Relaxed crystal structures

TiPt3 (Pm-3m), relaxed in r2SCAN:
{"group": "Pm-3m", "cell": {"a": 3.921}, "sites": [["Ti", "1a", 0, 0, 0], ["Pt", "3c", 0, 0.5, 0.5]]}

TiPtGe (F-43m), relaxed in r2SCAN:
{"group": "F-43m", "cell": {"a": 5.947}, "sites": [["Ti", "4a", 0, 0, 0], ["Ge", "4b", 0.5, 0.5, 0.5], ["Pt", "4c", 0.25, 0.25, 0.25]]}

TiPtSi (F-43m), relaxed in r2SCAN:
{"group": "F-43m", "cell": {"a": 5.868}, "sites": [["Ti", "4a", 0, 0, 0], ["Si", "4b", 0.5, 0.5, 0.5], ["Pt", "4c", 0.25, 0.25, 0.25]]}

Na3TiPt4 (I-43m), relaxed in r2SCAN:
{"group": "I-43m", "cell": {"a": 6.36}, "sites": [["Ti", "2a", 0, 0, 0], ["Na", "6b", 0, 0.5, 0.5], ["Pt", "8c", 0.2438, 0.2438, 0.2438]]}

K3TiPt4 (I-43m), relaxed in r2SCAN:
{"group": "I-43m", "cell": {"a": 7.455}, "sites": [["Ti", "2a", 0, 0, 0], ["K", "6b", 0, 0.5, 0.5], ["Pt", "8c", 0.1856, 0.1856, 0.1856]]}

Ti3Pt4Sb4 (P-43m), relaxed in r2SCAN:
{"group": "P-43m", "cell": {"a": 6.176}, "sites": [["Ti", "3c", 0, 0.5, 0.5], ["Sb", "1b", 0.5, 0.5, 0.5], ["Sb", "3d", 0.5, 0, 0], ["Pt", "4e", 0.2604, 0.2604, 0.2604]]}

Ti3Pt4As4 (P-43m), relaxed in r2SCAN:
{"group": "P-43m", "cell": {"a": 5.926}, "sites": [["Ti", "3c", 0, 0.5, 0.5], ["As", "1b", 0.5, 0.5, 0.5], ["As", "3d", 0.5, 0, 0], ["Pt", "4e", 0.2589, 0.2589, 0.2589]]}

LiTi2Pt3As3 (Imm2), relaxed in r2SCAN:
{"group": "Imm2", "cell": {"a": 4.235, "b": 12.613, "c": 5.9}, "sites": [["Li", "2a", 0, 0, 0], ["Ti", "4d", 0, 0.3331, 0.0012], ["As", "2a", 0, 0, 0.4991], ["As", "4d", 0, 0.3419, 0.5056], ["Pt", "2b", 0, 0.5, 0.2317], ["Pt", "4d", 0, 0.1738, 0.2631]]}

LiTi2Pt3As3 (P3m1), relaxed in r2SCAN:
{"group": "P3m1", "cell": {"a": 4.218, "c": 10.267}, "sites": [["Li", "1a", 0, 0, 0], ["Ti", "1c", "2/3", "1/3", 0.3282], ["Ti", "1b", "1/3", "2/3", 0.6736], ["Pt", "1a", 0, 0, 0.261], ["Pt", "1c", "2/3", "1/3", 0.5847], ["Pt", "1b", "1/3", "2/3", 0.9082], ["As", "1a", 0, 0, 0.5048], ["As", "1c", "2/3", "1/3", 0.8458], ["As", "1b", "1/3", "2/3", 0.1573]]}

MgTiPt2As2 (R3m), relaxed in r2SCAN:
{"group": "R3m", "cell": {"a": 4.26, "c": 20.77}, "sites": [["Ti", "3a", 0, 0, 0], ["Mg", "3a", 0, 0, 0.4996], ["Pt", "3a", 0, 0, 0.1196], ["Pt", "3a", 0, 0, 0.6296], ["As", "3a", 0, 0, 0.2477], ["As", "3a", 0, 0, 0.7526]]}

MgTiPt2As2 (I-42d), relaxed in r2SCAN:
{"group": "I-42d", "cell": {"a": 5.996, "c": 12.081}, "sites": [["Mg", "4a", 0, 0, 0], ["Ti", "4b", 0, 0, 0.5], ["Pt", "8d", 0.2708, 0.25, 0.125], ["As", "8c", 0, 0, 0.2442]]}

LiTi2Pt3As3 (Cm), relaxed in r2SCAN:
{"group": "Cm", "cell": {"a": 18.174, "b": 4.238, "c": 8.419, "beta": 103.12}, "sites": [["Li", "2a", 0, 0, 0], ["Li", "2a", 0.6618, 0, 0.3297], ["Ti", "2a", -0.0018, 0, 0.4971], ["Ti", "2a", 0.6649, 0, 0.8333], ["Ti", "2a", 0.331, 0, 0.1646], ["Ti", "2a", 0.3317, 0, 0.6665], ["Pt", "2a", 0.0767, 0, 0.2989], ["Pt", "2a", 0.0863, 0, 0.7806], ["Pt", "2a", 0.751, 0, 0.1146], ["Pt", "2a", 0.7525, 0, 0.6372], ["Pt", "2a", 0.4086, 0, 0.9534], ["Pt", "2a", 0.4145, 0, 0.4566], ["As", "2a", 0.4995, 0, 0.2396], ["As", "2a", 0.4988, 0, 0.7566], ["As", "2a", 0.1612, 0, 0.09], ["As", "2a", 0.1674, 0, 0.5693], ["As", "2a", 0.8281, 0, 0.4131], ["As", "2a", 0.8372, 0, 0.9192]]}

TiPt (Pmma), relaxed in r2SCAN:
{"group": "Pmma", "cell": {"a": 4.597, "b": 2.767, "c": 4.854}, "sites": [["Ti", "2e", 0.25, 0, 0.1989], ["Pt", "2f", 0.25, 0.5, 0.6876]]}
